Relaxed structures from a DFT study of interstitial O in InGaZnO4 (P2/m); Ga and Zn ordered in rows

They can include metastable forms, forms that only their symmetry keeps from distorting, and reference structures, such as a clean host or a free molecule. Many lattices were held, and may come from another functional. Learned potentials proposed many of the starting structures, and made any amorphous part.

A supercell with the defect (12 Ga, 12 In, 49 O and 12 Zn atoms, charge -2), relaxed in r2SCAN:
85
Lattice="1.6403 4.7527 -8.5799 1.5974 -6.6892 -8.6074 -9.9304 5.6838 -0.0275" pbc="T T T"
O -0.12 -0.123 -16.99
O -4.822 2.926 -16.73
O -1.78 0.865 -14.977
O -6.637 3.767 -14.917
Zn -0.065 0.002 -14.611
Ga -5.073 2.738 -14.61
O -3.52 3.595 -14.251
O -6.657 5.701 -12.814
O 1.495 -2.804 -12.694
O -3.421 -0.013 -12.71
O -5.274 2.618 -12.669
O -1.534 2.797 -12.688
O -0.025 -0.006 -12.627
In -3.384 3.709 -11.944
In -6.755 3.792 -11.699
In -0.088 -1.896 -11.556
In -1.707 0.941 -11.636
In 1.623 0.963 -11.633
In -5.112 0.932 -11.345
O -3.316 1.938 -10.654
O -5.015 4.656 -10.728
O -0.138 -3.86 -10.646
O -1.758 -0.945 -10.561
O -7.033 2.006 -10.565
O -6.655 7.577 -10.594
O -4.984 -1.124 -10.544
O 1.6 -0.901 -10.492
O 0.017 1.898 -10.493
O -1.71 4.719 -10.548
O -5.309 0.993 -9.076
Zn -4.957 4.66 -8.754
Zn -0.11 -3.824 -8.675
Ga -6.826 1.918 -8.658
Zn -8.24 -1.012 -8.65
Ga -4.868 -0.903 -8.641
Zn -3.407 1.752 -8.613
Ga 0.04 1.916 -8.567
Ga -1.702 4.683 -8.619
Ga -3.337 7.472 -8.617
Zn -6.559 7.643 -8.596
Zn -1.774 -0.948 -8.547
Ga 1.609 -0.92 -8.546
O -3.375 -2.168 -8.413
O -6.712 3.788 -8.369
O -0.032 3.788 -8.352
O -8.293 6.639 -8.364
O 0.026 -1.892 -8.294
O -4.932 6.573 -8.322
O -8.368 0.922 -8.247
O -1.532 1.031 -8.249
O -3.298 3.741 -8.246
O -3.76 0.038 -7.466
O -6.612 1.772 -6.545
O -1.701 4.781 -6.454
O -8.308 4.695 -6.429
O -6.575 7.571 -6.367
O 0.021 -3.787 -6.296
O -1.543 -0.947 -6.327
O -0.007 1.874 -6.335
O -4.923 4.784 -6.271
Zn -3.37 -1.853 -6.173
Ga -8.276 0.911 -6.181
Ga -1.669 0.953 -6.189
Ga 0.021 -1.914 -6.1
Zn -4.882 0.844 -6.069
O -3.18 2.056 -6.094
Zn -6.593 3.726 -6.089
Ga -3.285 3.876 -6.089
Zn -0.043 3.818 -6.045
Zn -8.267 6.617 -5.974
Ga -4.958 6.65 -6.02
O 0.022 -1.907 -4.158
O -1.651 0.895 -4.18
O -4.972 1.006 -4.097
O -6.622 3.759 -4.108
O -3.307 3.894 -4.129
O -8.239 6.648 -3.995
In -3.323 1.885 -3.121
In -0.065 1.912 -3.117
In -8.271 4.718 -3.069
In -4.963 4.743 -3.066
In -1.663 -0.96 -3.014
In -6.631 1.864 -3.046
O 0.001 -0.018 -1.989
O -4.967 2.799 -1.976

A supercell with the defect (24 Ga, 24 In, 97 O and 24 Zn atoms, charge -2), relaxed in PBEsol:
169
Lattice="-6.6269 -7.6318 8.5523 -6.6422 7.5823 -8.6074 -3.3892 -9.5682 -8.6349" pbc="T T T"
O -9.958 -1.926 -14.893
O -13.34 -5.807 -12.857
O -6.725 -5.812 -12.791
O -11.658 -2.984 -12.771
O -8.324 -2.945 -12.815
O -10.023 -0.047 -12.754
O -9.99 -5.814 -12.708
O -8.312 2.817 -12.681
In -9.992 -2.02 -11.774
In -11.683 -4.862 -11.738
In -8.352 -4.849 -11.693
In -6.686 -1.962 -11.658
In -8.338 0.897 -11.645
O -11.712 -6.759 -10.674
O -6.712 -3.896 -10.658
O -8.372 -1.053 -10.668
O -9.997 -3.922 -10.577
O -8.389 -6.731 -10.521
Ga -13.385 -9.581 -8.65
Zn -11.682 -6.746 -8.698
Zn -5.011 -6.715 -8.735
Zn -6.665 -3.871 -8.679
Ga -11.663 -1.153 -8.688
Zn -8.331 -0.993 -8.692
Ga -6.727 -9.589 -8.566
Ga -8.356 -6.746 -8.576
Ga -10.002 -3.909 -8.64
Ga -5.016 -0.996 -8.57
Ga -6.665 1.84 -8.59
Ga -8.278 4.727 -8.576
O -13.408 -7.701 -8.439
O -6.725 -7.685 -8.439
O -8.381 -4.856 -8.375
O -10.013 -2.039 -8.389
O -6.678 3.731 -8.379
O -9.977 -7.657 -8.298
O -11.621 -4.81 -8.32
O -4.979 -4.796 -8.308
O -6.627 -1.937 -8.287
O -8.277 0.924 -8.305
O -11.704 -0.936 -6.564
O -13.38 -9.609 -6.495
O -6.725 -9.55 -6.461
O -15.024 -6.765 -6.461
O -10.042 -3.886 -6.46
O -6.632 1.831 -6.457
O -9.986 -9.545 -6.362
O -8.371 -6.762 -6.447
O -11.62 -6.704 -6.378
O -4.968 -6.678 -6.357
O -3.408 -3.876 -6.441
O -13.251 -3.847 -6.36
O -5.039 -1.01 -6.436
O -8.309 4.693 -6.441
O -6.602 -3.839 -6.341
O -8.251 -0.986 -6.345
O -9.751 1.874 -6.28
O -4.931 4.775 -6.313
Ga -14.982 -10.543 -6.214
Ga -8.343 -10.485 -6.16
Ga -10.001 -7.67 -6.151
Ga -11.64 -4.816 -6.171
Zn -11.682 -10.57 -6.095
Zn -5.023 -10.526 -6.126
Zn -13.336 -7.682 -6.085
Ga -3.354 -7.63 -6.099
Zn -8.335 -4.803 -6.091
Ga -4.994 -4.814 -6.071
Ga -6.641 -1.953 -6.142
Zn -10.015 -1.916 -6.129
Ga -8.22 0.895 -6.127
Zn -6.631 3.766 -6.053
Zn -6.65 -7.637 -6.006
Zn -3.353 -1.955 -6.017
Zn -4.98 0.909 -5.988
O -13.295 -1.95 -4.263
O -9.986 -13.252 -4.17
O -8.356 -10.468 -4.208
O -9.996 -7.661 -4.207
O -11.638 -4.836 -4.223
O -9.984 -1.928 -4.155
O -6.65 -1.94 -4.198
O -8.256 0.896 -4.172
O -11.644 -10.501 -4.115
O -13.281 -7.665 -4.106
O -8.316 -4.787 -4.123
O -5.008 -4.835 -4.146
O -11.506 0.881 -4.126
O -6.612 -7.629 -4.034
O -3.352 -1.965 -4.048
O -4.999 0.913 -4.023
In -11.66 -12.446 -3.139
In -8.355 -12.44 -3.134
In -9.994 -9.569 -3.059
In -6.689 -9.597 -3.121
In -11.638 -6.721 -3.054
In -8.322 -6.698 -3.096
In -13.296 -3.863 -3.138
In -9.991 -3.848 -3.123
In -6.668 -3.826 -3.075
In -11.635 -0.988 -3.113
In -8.331 -0.983 -3.103
In -9.96 1.873 -3.092
In -3.357 -3.856 -3.02
In -5.002 -1.003 -3.005
In -1.708 -1.004 -3
In -6.651 1.855 -3.021
In -3.366 1.864 -2.945
In -4.995 -6.76 -2.812
O -11.652 -14.389 -2.168
O -6.717 -11.52 -2.097
O -11.665 -2.903 -2.102
O -8.39 -14.352 -2.034
O -9.999 -11.467 -1.966
O -4.999 -8.878 -2.033
O -11.655 -8.636 -1.967
O -8.345 -8.595 -2.036
O -13.286 -5.761 -1.984
O -9.978 -5.762 -2.048
O -6.726 -5.674 -1.979
O -3.295 -5.712 -1.99
O -8.392 -2.851 -2.018
O -5.028 -2.913 -2.003
O -6.689 -0.068 -2.013
O -1.637 -2.867 -1.921
O -9.974 -0.039 -1.95
O -3.371 -0.066 -1.848
O -5.046 -6.952 -0.43
Ga -8.386 -14.341 -0.116
Zn -6.697 -11.507 -0.127
Zn -8.298 -8.54 -0.056
Zn -9.897 -5.757 -0.058
Ga -6.509 -5.659 -0.07
Zn -11.642 -2.893 -0.12
Ga -8.414 -2.829 -0.063
Ga -10.013 -11.477 -0.031
Zn -5.026 -2.937 0.021
Zn -6.644 -0.04 -0.044
O -11.651 -6.748 0.126
Zn -3.468 -5.733 0.07
O -6.852 -3.72 0.075
O -8.4 -12.47 0.181
O -10.021 -9.586 0.173
O -8.39 -0.969 0.215
O -1.672 -0.955 0.242
O -9.962 -15.266 0.281
O -6.648 -9.596 0.291
O -9.965 -3.804 0.281
O -3.225 -3.732 0.3
O -11.606 -0.951 0.281
O -8.106 -6.582 0.428
O -4.949 -0.941 0.359
O -5.234 -5.127 1.191
O -8.297 -8.605 2.188
O -9.96 -5.72 2.182
O -8.336 -2.922 2.17
O -4.881 -2.758 2.309
Ga -6.637 -9.521 2.405
Zn -6.562 -3.92 2.393
Ga -3.315 -3.831 2.397
Zn -8.321 -12.419 2.501
Ga -8.382 -6.729 2.514
Zn -5.019 -6.567 2.51
Ga -9.935 -3.831 2.451
O -6.883 -5.819 2.955
O -8.605 -6.866 4.451
In -6.701 -5.745 5.192
O -6.672 -7.591 6.444
Zn -6.63 -7.583 8.41

A supercell with the defect (24 Ga, 24 In, 97 O and 24 Zn atoms, charge -2), relaxed in RPBE:
169
Lattice="-6.6269 -7.6318 8.5523 -6.6422 7.5823 -8.6074 -3.3892 -9.5682 -8.6349" pbc="T T T"
O -9.96 -1.925 -14.887
O -13.341 -5.811 -12.862
O -6.723 -5.818 -12.789
O -11.663 -2.984 -12.777
O -8.318 -2.946 -12.819
O -10.03 -0.041 -12.756
O -9.99 -5.82 -12.709
O -8.317 2.818 -12.685
In -9.993 -2.02 -11.788
In -11.684 -4.863 -11.743
In -8.353 -4.85 -11.698
In -6.688 -1.962 -11.657
In -8.337 0.896 -11.65
O -11.718 -6.757 -10.67
O -6.716 -3.897 -10.655
O -8.378 -1.055 -10.67
O -9.999 -3.92 -10.583
O -8.391 -6.725 -10.515
Ga -13.387 -9.576 -8.651
Zn -11.684 -6.745 -8.694
Zn -5.011 -6.712 -8.731
Zn -6.667 -3.87 -8.677
Ga -11.667 -1.159 -8.687
Zn -8.333 -0.994 -8.695
Ga -6.727 -9.591 -8.562
Ga -8.357 -6.745 -8.572
Ga -10.001 -3.908 -8.649
Ga -5.015 -0.996 -8.568
Ga -6.66 1.837 -8.591
Ga -8.268 4.728 -8.578
O -13.414 -7.695 -8.446
O -6.724 -7.685 -8.442
O -8.38 -4.853 -8.376
O -10.009 -2.038 -8.392
O -6.675 3.727 -8.376
O -9.977 -7.659 -8.306
O -11.621 -4.806 -8.327
O -4.979 -4.792 -8.313
O -6.628 -1.935 -8.291
O -8.275 0.924 -8.309
O -11.706 -0.933 -6.567
O -13.381 -9.605 -6.492
O -6.726 -9.547 -6.455
O -15.025 -6.762 -6.454
O -10.043 -3.882 -6.452
O -6.625 1.825 -6.454
O -9.989 -9.545 -6.362
O -8.373 -6.762 -6.439
O -11.622 -6.703 -6.381
O -4.969 -6.674 -6.364
O -3.408 -3.873 -6.437
O -13.251 -3.844 -6.354
O -5.037 -1.01 -6.432
O -8.313 4.688 -6.431
O -6.599 -3.84 -6.335
O -8.251 -0.991 -6.336
O -9.749 1.86 -6.266
O -4.933 4.774 -6.306
Ga -14.983 -10.542 -6.216
Ga -8.344 -10.48 -6.156
Ga -11.64 -4.814 -6.172
Zn -11.684 -10.57 -6.096
Zn -5.023 -10.528 -6.133
Zn -13.336 -7.678 -6.086
Ga -10.004 -7.669 -6.149
Ga -3.354 -7.627 -6.1
Zn -8.334 -4.799 -6.097
Ga -4.992 -4.813 -6.062
Ga -6.639 -1.955 -6.138
Zn -10.019 -1.912 -6.131
Ga -8.211 0.888 -6.121
Zn -6.631 3.761 -6.054
Zn -6.648 -7.632 -6.007
Zn -3.351 -1.954 -6.011
Zn -4.972 0.906 -5.975
O -13.294 -1.946 -4.264
O -9.995 -13.244 -4.184
O -8.361 -10.46 -4.209
O -10 -7.661 -4.208
O -11.638 -4.841 -4.225
O -9.985 -1.928 -4.159
O -6.643 -1.94 -4.195
O -8.248 0.897 -4.169
O -11.645 -10.498 -4.117
O -13.278 -7.665 -4.108
O -8.313 -4.784 -4.128
O -5.006 -4.843 -4.138
O -11.5 0.873 -4.134
O -6.604 -7.627 -4.037
O -3.353 -1.967 -4.043
O -4.997 0.913 -4.012
In -11.662 -12.445 -3.137
In -8.357 -12.439 -3.148
In -9.996 -9.567 -3.055
In -6.691 -9.596 -3.121
In -8.322 -6.699 -3.106
In -13.295 -3.864 -3.146
In -9.993 -3.85 -3.129
In -6.669 -3.826 -3.07
In -11.635 -0.988 -3.108
In -8.331 -0.984 -3.107
In -9.96 1.872 -3.096
In -11.638 -6.721 -3.048
In -3.355 -3.856 -3.008
In -5.001 -1.005 -2.993
In -1.704 -1.003 -3.001
In -6.65 1.855 -3.006
In -3.363 1.866 -2.932
In -4.994 -6.759 -2.808
O -11.643 -14.39 -2.163
O -6.722 -11.524 -2.1
O -11.667 -2.906 -2.102
O -8.408 -14.359 -2.046
O -9.997 -11.47 -1.969
O -4.997 -8.884 -2.03
O -11.659 -8.638 -1.964
O -8.344 -8.591 -2.037
O -13.288 -5.758 -1.984
O -9.975 -5.762 -2.049
O -6.734 -5.677 -1.977
O -3.288 -5.716 -1.981
O -8.398 -2.851 -2.019
O -5.029 -2.917 -1.992
O -6.693 -0.073 -2.004
O -1.629 -2.868 -1.921
O -9.974 -0.038 -1.949
O -3.367 -0.068 -1.843
O -5.05 -6.954 -0.422
Ga -8.392 -14.34 -0.127
Zn -6.701 -11.511 -0.131
Zn -8.299 -8.53 -0.06
Zn -9.888 -5.764 -0.061
Ga -6.507 -5.654 -0.066
Zn -11.645 -2.893 -0.121
Ga -8.429 -2.826 -0.066
Ga -10.013 -11.473 -0.035
Zn -5.027 -2.95 0.031
Zn -6.644 -0.047 -0.035
O -11.643 -6.747 0.117
Zn -3.457 -5.743 0.071
O -6.868 -3.72 0.064
O -8.402 -12.471 0.178
O -10.015 -9.582 0.164
O -8.393 -0.967 0.216
O -1.668 -0.955 0.242
O -9.962 -15.266 0.284
O -6.656 -9.598 0.283
O -9.972 -3.811 0.277
O -3.212 -3.734 0.284
O -11.608 -0.951 0.276
O -8.098 -6.58 0.431
O -4.946 -0.951 0.353
O -5.215 -5.093 1.181
O -8.298 -8.607 2.194
O -9.96 -5.721 2.183
O -8.34 -2.923 2.173
O -4.882 -2.751 2.329
Ga -6.637 -9.519 2.406
Zn -6.572 -3.911 2.385
Ga -3.322 -3.839 2.39
Zn -8.32 -12.415 2.497
Ga -8.38 -6.73 2.514
Zn -5.012 -6.568 2.495
Ga -9.938 -3.834 2.454
O -6.873 -5.823 2.944
O -8.608 -6.862 4.449
In -6.695 -5.742 5.189
O -6.671 -7.583 6.445
Zn -6.631 -7.58 8.409
